Relaxed structures: Pm-3m FeRh(110) on P63/mmc MoSe2(0001)

4 cells of FeRh(110) on 5 of MoSe2(0001), with [001] along [1-100]; the film is strained by −2.0% and −4.0% in the plane and +3.2% along its normal. The learned potential PET-MAD placed the film on the substrate, for up to three pairs of terminations. DFT then relaxed up to 6 Å on each side of the interface, with the rest of the substrate held and the rest of the film rigid, and the same atoms of each slab alone.

The interface (24 Fe, 20 Mo, 24 Rh and 40 Se atoms), relaxed in r2SCAN+rVV10:
108
Lattice="0 5.733 0 -8.2749 -2.8665 0 0 0 50.4" pbc="T T F"
Se -6.615 -1.911 7.004
Se -8.27 0.955 7.004
Se -4.96 0.955 7.004
Se -1.65 0.955 7.004
Se -3.305 3.822 7.004
Mo -8.272 -0.956 8.659
Mo -4.962 -0.956 8.659
Mo -6.617 1.91 8.659
Mo -3.307 1.91 8.659
Mo -1.652 4.777 8.659
Se -6.617 -1.912 10.308
Se -8.273 0.954 10.308
Se -4.963 0.954 10.308
Se -1.653 0.954 10.308
Se -3.308 3.821 10.308
Se -4.965 -0.956 13.593
Se -6.62 1.911 13.593
Se -3.31 1.911 13.593
Se 0 1.911 13.593
Se -1.655 4.777 13.593
Mo -6.62 -1.911 15.252
Mo -4.965 0.956 15.252
Mo -1.655 0.956 15.252
Mo -3.31 3.822 15.252
Mo 0 3.822 15.252
Se -4.965 -0.956 16.911
Se -6.62 1.911 16.911
Se -3.31 1.911 16.911
Se 0 1.911 16.911
Se -1.655 4.777 16.911
Se -6.62 -1.911 20.155
Se -4.965 0.956 20.155
Se -1.655 0.956 20.155
Se -3.31 3.822 20.155
Se 0 3.822 20.155
Mo -4.965 -0.956 21.815
Mo -6.62 1.911 21.815
Mo -3.31 1.911 21.815
Mo 0 1.911 21.815
Mo -1.655 4.777 21.815
Se -6.62 -1.911 23.474
Se -4.965 0.956 23.474
Se -1.655 0.956 23.474
Se -3.31 3.822 23.474
Se 0 3.822 23.474
Se -8.266 -0.961 26.689
Se -4.957 -0.957 26.688
Se -6.616 1.909 26.696
Se -3.305 1.913 26.706
Se -1.659 4.774 26.689
Mo -6.603 -1.902 28.343
Mo -1.638 0.941 28.346
Mo -0.012 3.818 28.34
Mo -4.965 0.934 28.35
Mo -3.312 3.84 28.353
Se -8.261 -0.955 30.018
Se -6.627 1.909 29.989
Se -3.3 1.906 29.983
Se -4.967 -0.962 30.088
Se -1.649 4.776 30.055
Fe -7.248 -1.046 32.434
Fe -3.058 -1.049 32.444
Fe -7.187 1.819 32.453
Fe -3.089 1.816 32.47
Rh -5.146 0.342 32.664
Rh -1.006 0.363 32.679
Rh -5.145 3.27 32.668
Rh -1.011 3.25 32.679
Rh -7.212 -2.491 34.699
Fe -5.145 -1.058 34.715
Rh -7.212 0.376 34.699
Rh -3.076 0.376 34.705
Fe -5.144 1.808 34.68
Fe -1.007 1.808 34.698
Rh -3.076 3.242 34.707
Fe -1.005 4.674 34.711
Fe -7.214 -1.058 36.859
Fe -3.078 -1.057 36.862
Rh -5.147 0.377 36.867
Rh -1.009 0.376 36.869
Fe -7.215 1.809 36.859
Fe -3.077 1.809 36.862
Rh -5.147 3.24 36.867
Rh -1.009 3.241 36.868
Rh -7.211 -2.491 39.02
Fe -5.142 -1.058 39.02
Rh -7.211 0.375 39.02
Rh -3.073 0.375 39.02
Fe -5.142 1.809 39.02
Fe -1.005 1.809 39.02
Rh -3.073 3.242 39.02
Fe -1.005 4.675 39.02
Fe -7.211 -1.058 41.199
Fe -3.073 -1.058 41.199
Rh -5.142 0.375 41.199
Rh -1.005 0.375 41.199
Fe -7.211 1.809 41.199
Fe -3.073 1.809 41.199
Rh -5.142 3.242 41.199
Rh -1.005 3.242 41.199
Rh -7.211 -2.491 43.378
Fe -5.142 -1.058 43.378
Rh -7.211 0.375 43.378
Rh -3.073 0.375 43.378
Fe -5.142 1.809 43.378
Fe -1.005 1.809 43.378
Rh -3.073 3.242 43.378
Fe -1.005 4.675 43.378

The strained slab of Pm-3m FeRh(110) alone (24 Fe and 24 Rh atoms), relaxed in r2SCAN+rVV10:
48
Lattice="0 5.733 0 -8.2749 -2.8665 0 0 0 24" pbc="T T F"
Fe -7.212 -1.058 6.515
Fe -3.074 -1.058 6.515
Fe -7.212 1.808 6.515
Fe -3.074 1.808 6.515
Rh -5.143 0.375 6.739
Rh -1.005 0.375 6.739
Rh -5.143 3.241 6.739
Rh -1.005 3.241 6.739
Rh -7.213 -2.492 8.768
Fe -5.144 -1.058 8.764
Rh -7.213 0.375 8.768
Rh -3.075 0.375 8.768
Fe -5.144 1.808 8.764
Fe -1.007 1.808 8.764
Rh -3.075 3.241 8.768
Fe -1.007 4.675 8.764
Fe -7.217 -1.058 10.929
Fe -3.079 -1.058 10.929
Rh -5.148 0.375 10.935
Rh -1.011 0.375 10.935
Fe -7.217 1.808 10.929
Fe -3.079 1.808 10.929
Rh -5.148 3.241 10.935
Rh -1.011 3.241 10.935
Rh -7.22 -2.491 13.089
Fe -5.151 -1.058 13.089
Rh -7.22 0.375 13.089
Rh -3.082 0.375 13.089
Fe -5.151 1.808 13.089
Fe -1.013 1.808 13.089
Rh -3.082 3.241 13.089
Fe -1.013 4.675 13.089
Fe -7.22 -1.058 15.268
Fe -3.082 -1.058 15.268
Rh -5.151 0.375 15.268
Rh -1.013 0.375 15.268
Fe -7.22 1.808 15.268
Fe -3.082 1.808 15.268
Rh -5.151 3.241 15.268
Rh -1.013 3.241 15.268
Rh -7.22 -2.491 17.447
Fe -5.151 -1.058 17.447
Rh -7.22 0.375 17.447
Rh -3.082 0.375 17.447
Fe -5.151 1.808 17.447
Fe -1.013 1.808 17.447
Rh -3.082 3.241 17.447
Fe -1.013 4.675 17.447
